Relaxed structures from a DFT study of these cases:
- the reaction aniline → NHPh* + H* (by N-H scission) on hydroxylated monoclinic ZrO2(-111), with 4.5 bridging OH per nm²
- the reaction OH* + aniline → NHPh* + H2O on hydroxylated monoclinic ZrO2(-111), with 4.5 bridging OH per nm²
- aniline adsorbed on hydroxylated monoclinic ZrO2(-111), with 4.5 bridging OH per nm²

They can include metastable forms and reference structures, such as a clean host or a free molecule. Learned potentials proposed many of the starting structures, and made any amorphous part.

A slab (H12O78Zr36), relaxed in r2SCAN+rVV10 with the first 45 atoms held:
126
Lattice="11.9703 0 0 -4.9808 11.1149 0 0 0 30" pbc="T T F"
H 0.136 2.003 6.001
H 6.455 5.707 6.001
H 0.808 9.414 6
H 7.439 2.71 6.131
H 1.79 6.416 6.131
H -3.862 10.115 6.135
O -0.314 2.757 6.399
O 6.005 6.461 6.4
O 0.357 10.167 6.4
O 7.946 3.331 6.665
O 2.297 7.037 6.664
O -3.355 10.739 6.665
O 10.665 0.424 7.316
O 5.014 4.129 7.315
O -0.636 7.834 7.316
O 4.15 0.677 7.63
O 8.146 0.699 7.563
Zr 9.684 2.355 7.648
O -1.501 4.382 7.631
O 2.496 4.404 7.561
Zr 4.033 6.059 7.648
O -3.154 8.109 7.562
O 4.819 8.087 7.63
Zr -1.617 9.764 7.648
Zr 3.741 2.632 8.046
Zr -1.91 6.337 8.046
Zr 4.411 10.042 8.046
Zr 6.226 0.108 8.101
Zr 0.575 3.813 8.1
Zr 6.894 7.518 8.101
O 1.75 2.014 8.175
O 8.07 5.719 8.178
O 2.42 9.424 8.178
Zr 0.501 0.4 8.405
Zr 6.821 4.106 8.405
Zr 1.17 7.811 8.405
O 5.89 2.14 8.743
O 0.24 5.845 8.743
O 6.559 9.55 8.743
O -0.659 2.231 9.026
O 5.661 5.936 9.027
O 0.01 9.641 9.027
O 8.57 3.07 9.241
O 2.919 6.775 9.241
O -2.731 10.48 9.24
O 3.796 3.011 9.989
O -1.854 6.715 9.989
O 4.466 10.424 9.987
O 6.685 0.197 10.319
O 1.035 3.9 10.319
O 7.356 7.604 10.317
O 0.242 0.314 10.546
O 6.563 4.021 10.545
O 0.911 7.724 10.546
Zr 5.562 2.03 10.843
Zr -0.088 5.736 10.846
Zr 6.232 9.439 10.844
O 4.247 0.464 11.018
O -1.404 4.169 11.017
O 4.915 7.874 11.011
Zr -0.283 2.339 11.169
Zr 6.037 6.046 11.169
Zr 0.386 9.749 11.172
Zr 8.619 3.558 11.264
Zr 2.968 7.261 11.262
Zr -2.682 10.963 11.264
O 9.739 1.729 11.419
O 4.091 5.431 11.419
O -1.559 9.134 11.416
Zr 8.423 0.162 11.584
Zr 2.774 3.865 11.587
Zr -2.876 7.568 11.588
O 1.779 1.872 11.886
O 8.095 5.579 11.889
O 2.445 9.283 11.885
O 7.298 2 12.119
O 1.653 5.698 12.114
O -3.998 9.402 12.112
O 4.551 2.892 12.439
O -1.108 6.587 12.443
O 5.206 10.298 12.432
O -0.225 2.827 13.195
O 6.099 6.54 13.19
O 0.44 10.238 13.198
O 8.978 3.664 13.402
O 3.35 7.363 13.398
O -2.312 11.062 13.399
O 8.09 0.049 13.685
O 2.448 3.75 13.689
O -3.205 7.453 13.692
Zr 1.524 1.773 14.024
Zr 7.848 5.498 14.031
Zr 2.192 9.191 14.026
O 0.27 0.17 14.278
Zr 7.774 2.085 14.333
O 6.598 3.882 14.343
Zr 2.124 5.786 14.336
O 0.944 7.582 14.262
Zr -3.539 9.484 14.34
Zr 4.599 3.247 14.378
Zr -1.045 6.961 14.384
Zr 5.265 10.667 14.37
O 9.839 1.513 14.774
Zr -1.343 3.539 14.789
O 4.191 5.203 14.823
Zr 4.975 7.269 14.778
O -1.459 8.919 14.792
O 6.491 8.884 14.801
Zr -0.684 10.943 14.791
O 5.842 1.483 14.863
O 0.204 5.193 14.874
O 3.322 1.758 15.117
O -2.316 5.456 15.108
O 3.984 9.189 15.123
O 0.394 2.561 15.764
O 6.67 6.274 15.771
O 1.058 9.968 15.766
O 3.015 6.851 16.033
O -2.643 10.542 16.033
O 8.711 3.126 16.051
H 6.338 5.507 16.249
H 0.902 3.187 16.291
H 1.57 10.59 16.294
H 1.884 0.176 16.435
H 2.564 7.604 16.431
H 8.314 3.901 16.462

A slab (H12O78Zr36), relaxed in r2SCAN+rVV10 with the first 45 atoms held:
126
Lattice="11.9703 0 0 -4.9808 11.1149 0 0 0 30" pbc="T T F"
H 0.136 2.003 6.001
H 6.455 5.707 6.001
H 0.808 9.414 6
H 7.439 2.711 6.131
H 1.79 6.416 6.131
H -3.862 10.115 6.135
O -0.314 2.757 6.399
O 6.005 6.461 6.4
O 0.357 10.167 6.4
O 7.946 3.331 6.665
O 2.297 7.037 6.664
O -3.355 10.739 6.665
O 10.665 0.424 7.316
O 5.014 4.129 7.315
O -0.636 7.834 7.316
O 4.149 0.677 7.63
O 8.146 0.699 7.563
Zr 9.684 2.355 7.648
O -1.501 4.382 7.631
O 2.496 4.404 7.561
Zr 4.033 6.059 7.648
O -3.155 8.109 7.562
O 4.819 8.087 7.63
Zr -1.617 9.764 7.648
Zr 3.741 2.632 8.046
Zr -1.91 6.337 8.046
Zr 4.411 10.042 8.046
Zr 6.226 0.108 8.101
Zr 0.575 3.813 8.1
Zr 6.894 7.518 8.101
O 1.751 2.014 8.175
O 8.07 5.719 8.178
O 2.42 9.424 8.178
Zr 0.501 0.4 8.405
Zr 6.821 4.106 8.405
Zr 1.17 7.811 8.405
O 5.89 2.14 8.743
O 0.24 5.845 8.743
O 6.559 9.55 8.743
O -0.659 2.231 9.026
O 5.661 5.936 9.027
O 0.01 9.641 9.027
O 8.57 3.07 9.241
O 2.919 6.775 9.241
O -2.731 10.48 9.241
O 3.787 2.995 9.99
O -1.843 6.71 9.983
O 4.47 10.419 9.991
O 6.679 0.199 10.327
O 1.034 3.893 10.322
O 7.35 7.609 10.31
O 0.251 0.317 10.544
O 6.552 4.013 10.54
O 0.907 7.724 10.55
Zr 5.562 2.036 10.847
Zr 6.213 9.445 10.834
Zr -0.084 5.733 10.855
O -1.401 4.169 11.025
O 4.916 7.876 11.021
O 4.251 0.461 11.052
Zr -0.283 2.335 11.177
Zr 6.03 6.039 11.165
Zr 0.399 9.746 11.201
Zr 8.619 3.553 11.257
Zr 2.963 7.262 11.261
Zr -2.664 10.979 11.27
O 9.741 1.727 11.405
O 4.084 5.428 11.408
O -1.57 9.14 11.442
Zr -2.868 7.547 11.543
Zr 8.427 0.161 11.593
Zr 2.769 3.862 11.591
O 1.772 1.861 11.913
O 8.088 5.569 11.859
O 2.478 9.283 11.86
O 7.305 1.998 12.111
O 1.644 5.7 12.109
O -4.003 9.409 12.097
O 4.531 2.898 12.433
O -1.111 6.598 12.447
O 5.259 10.333 12.454
O -0.247 2.796 13.211
O 6.081 6.518 13.187
O 0.461 10.156 13.216
O 8.986 3.663 13.391
O 3.321 7.356 13.396
O -2.347 11.068 13.495
O -3.221 7.43 13.618
O 8.104 0.043 13.674
O 2.42 3.767 13.685
Zr 7.828 5.47 14.011
Zr 2.205 9.176 14.025
Zr 1.502 1.779 14.069
Zr -3.589 9.431 14.177
Zr 7.767 2.085 14.323
O 6.577 3.884 14.256
Zr 2.073 5.796 14.33
O 0.891 7.579 14.253
Zr 4.573 3.278 14.373
Zr -1.1 7.018 14.396
Zr 5.269 10.67 14.408
O 0.304 0.14 14.483
O 5.82 1.522 14.784
O 9.826 1.517 14.796
Zr -1.364 3.565 14.795
O 4.166 5.227 14.803
Zr 4.96 7.233 14.781
O 6.505 8.851 14.816
O 0.141 5.218 14.855
Zr -0.594 11.035 14.897
O -1.718 8.964 14.984
O 3.28 1.81 15.137
O -2.351 5.502 15.109
O 4.021 9.161 15.109
O 1.178 9.967 15.678
O 0.359 2.62 15.775
O 6.705 6.255 15.756
O 8.655 3.164 16.017
O 2.962 6.854 16.023
H 0.869 3.206 16.343
H 7.224 6.875 16.28
H 8.201 3.913 16.422
H 2.516 7.603 16.433
H 1.214 10.06 16.632
O -0.944 10.944 16.874
H 3.606 0.611 17.23

A slab (C6H17NO77Zr36), relaxed in r2SCAN+rVV10 with the first 45 atoms held:
137
Lattice="11.9703 0 0 -4.9808 11.1149 0 0 0 30" pbc="T T F"
H 0.136 2.003 6.001
H 6.455 5.707 6.001
H 0.808 9.414 6
H 7.439 2.711 6.131
H 1.79 6.416 6.131
H -3.862 10.115 6.135
O -0.314 2.757 6.399
O 6.005 6.461 6.4
O 0.357 10.167 6.4
O 7.946 3.331 6.665
O 2.297 7.037 6.664
O -3.355 10.739 6.665
O 10.665 0.424 7.316
O 5.014 4.129 7.315
O -0.636 7.834 7.316
O 4.149 0.677 7.63
O 8.146 0.699 7.563
Zr 9.684 2.355 7.648
O -1.501 4.382 7.631
O 2.496 4.404 7.561
Zr 4.033 6.059 7.648
O -3.155 8.109 7.562
O 4.819 8.087 7.63
Zr -1.617 9.764 7.648
Zr 3.741 2.632 8.046
Zr -1.91 6.337 8.046
Zr 4.411 10.042 8.046
Zr 6.226 0.108 8.101
Zr 0.575 3.813 8.1
Zr 6.894 7.518 8.101
O 1.751 2.014 8.175
O 8.07 5.719 8.178
O 2.42 9.424 8.178
Zr 0.501 0.4 8.405
Zr 6.821 4.106 8.405
Zr 1.17 7.811 8.405
O 5.89 2.14 8.743
O 0.24 5.845 8.743
O 6.559 9.55 8.743
O -0.659 2.231 9.026
O 5.661 5.936 9.027
O 0.01 9.641 9.027
O 8.57 3.07 9.241
O 2.919 6.775 9.241
O -2.731 10.48 9.241
O 3.794 2.999 9.997
O -1.845 6.73 9.988
O 4.46 10.431 9.981
O 6.683 0.2 10.312
O 1.04 3.894 10.328
O 7.346 7.593 10.306
O 0.246 0.325 10.542
O 6.564 4.019 10.548
O 0.912 7.72 10.541
Zr 5.559 2.029 10.848
Zr -0.092 5.737 10.858
Zr 6.222 9.445 10.852
O 4.246 0.46 11.032
O -1.403 4.178 11.009
O 4.915 7.871 11.034
Zr 0.401 9.742 11.131
Zr -0.279 2.338 11.176
Zr 6.04 6.041 11.168
Zr 8.621 3.567 11.255
Zr 2.972 7.248 11.257
Zr -2.686 10.953 11.275
O 9.74 1.746 11.412
O 4.082 5.418 11.402
O -1.538 9.139 11.442
Zr 8.439 0.167 11.588
Zr 2.775 3.854 11.602
Zr -2.878 7.577 11.573
O 1.787 1.852 11.912
O 8.109 5.597 11.879
O 2.455 9.279 11.869
O 7.307 2.001 12.118
O 1.648 5.691 12.123
O -3.997 9.398 12.051
O 5.2 10.34 12.424
O 4.549 2.879 12.464
O -1.104 6.606 12.461
O -0.215 2.855 13.192
O 6.075 6.45 13.19
O 0.482 10.271 13.155
O 8.985 3.695 13.391
O 3.335 7.346 13.392
O -2.329 11.026 13.473
O 8.091 0.043 13.699
O 2.443 3.737 13.713
O -3.172 7.492 13.689
Zr 1.52 1.764 14.045
Zr 7.83 5.494 14.021
Zr 2.232 9.169 14.01
O 0.913 7.618 14.242
O 0.262 0.168 14.26
Zr 7.797 2.103 14.315
O 6.595 3.881 14.321
Zr 2.099 5.786 14.332
Zr 4.595 3.251 14.407
Zr -1.07 7.03 14.402
Zr -3.608 9.461 14.368
Zr 5.237 10.666 14.406
O 6.382 8.829 14.534
O 9.839 1.557 14.723
Zr -0.557 10.963 14.684
Zr -1.346 3.587 14.771
O 4.174 5.198 14.813
Zr 4.961 7.25 14.782
O 5.863 1.485 14.851
O 0.166 5.247 14.861
O -1.511 9.048 15.004
O 3.328 1.691 15.142
O -2.329 5.51 15.114
O 3.959 9.158 15.125
O 0.371 2.592 15.747
O 6.733 6.331 15.747
O 1.103 9.971 15.742
O 8.705 3.151 16.038
O 2.972 6.84 16.023
H 7.229 7.001 16.232
H 1.645 10.573 16.264
H 0.874 3.081 16.405
H 8.254 3.9 16.443
H 2.545 7.602 16.43
H 11.596 0.601 16.546
N -3.769 9.589 16.535
H -3.11 8.986 17.019
C 6.197 10.853 17.053
C 7.004 9.704 17.218
H 9.358 0.755 17.52
C 4.944 10.952 17.656
C 6.497 8.689 18.053
H 7.104 7.807 18.245
C 4.444 9.916 18.434
C 5.242 8.793 18.637
H 3.467 9.987 18.898
H 4.883 7.981 19.26

A slab (C6H19NO78Zr36), relaxed in r2SCAN+rVV10 with the first 45 atoms held:
140
Lattice="11.9703 0 0 -4.9808 11.1149 0 0 0 30" pbc="T T F"
H 0.136 2.003 6.001
H 6.455 5.707 6.001
H 0.808 9.414 6
H 7.439 2.71 6.131
H 1.79 6.416 6.131
H -3.862 10.115 6.135
O -0.314 2.757 6.399
O 6.005 6.461 6.4
O 0.357 10.167 6.4
O 7.946 3.331 6.665
O 2.297 7.037 6.664
O -3.355 10.739 6.665
O 10.665 0.424 7.316
O 5.014 4.129 7.315
O -0.636 7.834 7.316
O 4.15 0.677 7.63
O 8.146 0.699 7.563
Zr 9.684 2.355 7.648
O -1.501 4.382 7.631
O 2.496 4.404 7.561
Zr 4.033 6.059 7.648
O -3.154 8.109 7.562
O 4.819 8.087 7.63
Zr -1.617 9.764 7.648
Zr 3.741 2.632 8.046
Zr -1.91 6.337 8.046
Zr 4.411 10.042 8.046
Zr 6.226 0.108 8.101
Zr 0.575 3.813 8.1
Zr 6.894 7.518 8.101
O 1.75 2.014 8.175
O 8.07 5.719 8.178
O 2.42 9.424 8.178
Zr 0.501 0.4 8.405
Zr 6.821 4.106 8.405
Zr 1.17 7.811 8.405
O 5.89 2.14 8.743
O 0.24 5.845 8.743
O 6.559 9.55 8.743
O -0.659 2.231 9.026
O 5.661 5.936 9.027
O 0.01 9.641 9.027
O 8.57 3.07 9.241
O 2.919 6.775 9.241
O -2.731 10.48 9.24
O 3.791 2.995 10
O -1.843 6.726 9.987
O 4.457 10.429 9.981
O 6.683 0.203 10.314
O 1.04 3.889 10.33
O 7.345 7.593 10.306
O 0.249 0.327 10.541
O 6.562 4.017 10.547
O 0.913 7.718 10.542
Zr 5.559 2.027 10.849
Zr -0.09 5.735 10.859
Zr 6.215 9.451 10.857
O 4.246 0.461 11.038
O -1.401 4.179 11.019
O 4.915 7.872 11.041
Zr 0.405 9.741 11.125
Zr -0.28 2.337 11.176
Zr 6.041 6.039 11.164
Zr 8.619 3.57 11.257
Zr 2.972 7.246 11.257
Zr -2.686 10.95 11.279
O 9.736 1.755 11.406
O 4.079 5.415 11.4
O -1.537 9.138 11.439
Zr 8.447 0.169 11.595
Zr 2.774 3.849 11.608
Zr -2.877 7.575 11.565
O 1.781 1.847 11.927
O 8.105 5.598 11.88
O 2.458 9.279 11.868
O 7.304 2.005 12.124
O 1.646 5.683 12.125
O -3.999 9.397 12.057
O 5.222 10.375 12.418
O 4.547 2.88 12.469
O -1.1 6.608 12.461
O 0.484 10.271 13.146
O -0.221 2.83 13.203
O 6.068 6.435 13.184
O 8.971 3.699 13.394
O 3.325 7.341 13.388
O -2.353 11.016 13.479
O 8.091 0.046 13.702
O 2.435 3.73 13.728
O -3.169 7.486 13.672
Zr 7.817 5.503 14.032
Zr 2.227 9.171 14.011
Zr 1.505 1.751 14.061
O 0.909 7.612 14.237
Zr 7.787 2.11 14.318
Zr 2.096 5.785 14.334
O 0.28 0.154 14.407
Zr 4.584 3.248 14.413
O 6.586 3.892 14.352
Zr -1.071 7.035 14.402
Zr -3.633 9.421 14.367
Zr 5.223 10.674 14.436
O 6.346 8.829 14.476
O 9.82 1.576 14.734
Zr -0.55 10.966 14.669
O 5.85 1.494 14.839
Zr -1.358 3.594 14.769
O 4.173 5.197 14.814
Zr 4.958 7.245 14.764
O 0.165 5.24 14.867
O -1.51 9.069 15.011
O -2.328 5.518 15.105
O 3.947 9.154 15.121
O 3.314 1.679 15.157
O 6.752 6.419 15.748
O 1.091 9.97 15.725
O 0.332 2.587 15.796
O 8.706 3.185 16.046
O 2.966 6.834 16.025
H 7.265 7.155 16.134
H 0.846 3.191 16.342
H 8.264 3.946 16.441
H 2.544 7.597 16.441
O -3.857 9.031 16.401
H 1.631 10.464 16.356
H 11.132 0.678 16.84
N 5.855 10.82 16.803
H -3.013 8.994 16.86
H 6.662 10.193 16.902
H 8.835 1.334 17.443
C 4.763 10.507 17.638
C 8.729 0.33 17.844
H 5.431 8.501 18.004
C 4.633 9.221 18.161
C 2.608 11.08 18.553
H 6.809 0.702 18.716
C 3.487 8.866 18.858
C 2.464 9.789 19.053
H 3.394 7.859 19.247
H 1.57 9.508 19.595

A slab (H12O78Zr36), relaxed in r2SCAN+rVV10 with the first 45 atoms held:
126
Lattice="11.9703 0 0 -4.9808 11.1149 0 0 0 30" pbc="T T F"
H 0.136 2.003 6.001
H 6.455 5.707 6.001
H 0.808 9.414 6
H 7.439 2.71 6.131
H 1.79 6.416 6.131
H -3.862 10.115 6.135
O -0.314 2.757 6.399
O 6.005 6.461 6.4
O 0.357 10.167 6.4
O 7.946 3.331 6.665
O 2.297 7.037 6.664
O -3.355 10.739 6.665
O 10.665 0.424 7.316
O 5.014 4.129 7.315
O -0.636 7.834 7.316
O 4.15 0.677 7.63
O 8.146 0.699 7.563
Zr 9.684 2.355 7.648
O -1.501 4.382 7.631
O 2.496 4.404 7.561
Zr 4.033 6.059 7.648
O -3.154 8.109 7.562
O 4.819 8.087 7.63
Zr -1.617 9.764 7.648
Zr 3.741 2.632 8.046
Zr -1.91 6.337 8.046
Zr 4.411 10.042 8.046
Zr 6.226 0.108 8.101
Zr 0.575 3.813 8.1
Zr 6.894 7.518 8.101
O 1.75 2.014 8.175
O 8.07 5.719 8.178
O 2.42 9.424 8.178
Zr 0.501 0.4 8.405
Zr 6.821 4.106 8.405
Zr 1.17 7.811 8.405
O 5.89 2.14 8.743
O 0.24 5.845 8.743
O 6.559 9.55 8.743
O -0.659 2.231 9.026
O 5.661 5.936 9.027
O 0.01 9.641 9.027
O 8.57 3.07 9.241
O 2.919 6.775 9.241
O -2.731 10.48 9.24
O 3.788 2.995 10.001
O -1.844 6.722 9.989
O 4.457 10.424 9.979
O 6.677 0.201 10.308
O 1.04 3.889 10.336
O 7.346 7.59 10.302
O 0.247 0.325 10.54
O 6.561 4.019 10.547
O 0.914 7.718 10.541
Zr 5.553 2.029 10.848
Zr 6.228 9.44 10.841
Zr -0.09 5.736 10.859
O 4.243 0.46 11.045
O -1.398 4.177 11.029
O 4.919 7.874 11.044
Zr 0.401 9.737 11.127
Zr -0.281 2.335 11.179
Zr 6.041 6.036 11.169
Zr 8.617 3.57 11.261
Zr 2.974 7.248 11.258
Zr -2.691 10.948 11.286
O 9.732 1.75 11.398
O 4.078 5.416 11.403
O -1.54 9.138 11.44
Zr 8.427 0.177 11.574
Zr 2.773 3.847 11.614
Zr -2.876 7.574 11.571
O 1.776 1.842 11.935
O 8.107 5.594 11.885
O 2.462 9.28 11.864
O 7.299 2.004 12.114
O 1.652 5.691 12.129
O -4.006 9.394 12.054
O 5.228 10.392 12.404
O 4.547 2.882 12.47
O -1.09 6.615 12.459
O 0.49 10.268 13.142
O -0.237 2.791 13.214
O 6.066 6.43 13.187
O 8.978 3.679 13.396
O 3.339 7.363 13.395
O -2.378 11.006 13.489
O 8.092 0.044 13.677
O 2.431 3.728 13.727
O -3.159 7.48 13.669
Zr 7.819 5.499 14.042
Zr 2.238 9.177 14.015
Zr 1.497 1.745 14.081
O 0.917 7.625 14.245
Zr 7.794 2.105 14.323
O 6.588 3.884 14.347
Zr 2.097 5.789 14.33
Zr 4.587 3.247 14.414
Zr -1.066 7.03 14.403
Zr -3.634 9.4 14.412
Zr 5.239 10.664 14.361
O 0.275 0.136 14.515
O 6.337 8.829 14.454
Zr -0.559 10.96 14.659
O 5.859 1.484 14.841
O 9.823 1.538 14.762
Zr -1.357 3.575 14.794
O 4.171 5.197 14.81
Zr 4.966 7.242 14.779
O 0.166 5.251 14.852
O -1.485 9.071 15.008
O 3.321 1.678 15.147
O -2.321 5.506 15.103
O 3.965 9.197 15.162
O 6.756 6.418 15.734
O 1.102 9.987 15.734
O 0.371 2.634 15.771
O 8.705 3.168 16.036
O 2.971 6.847 16.018
H 7.275 7.157 16.129
H 1.629 10.612 16.242
H 0.876 3.201 16.362
H 8.263 3.921 16.446
H 2.527 7.6 16.424
O -3.828 8.802 16.356
H -3.004 8.766 16.851
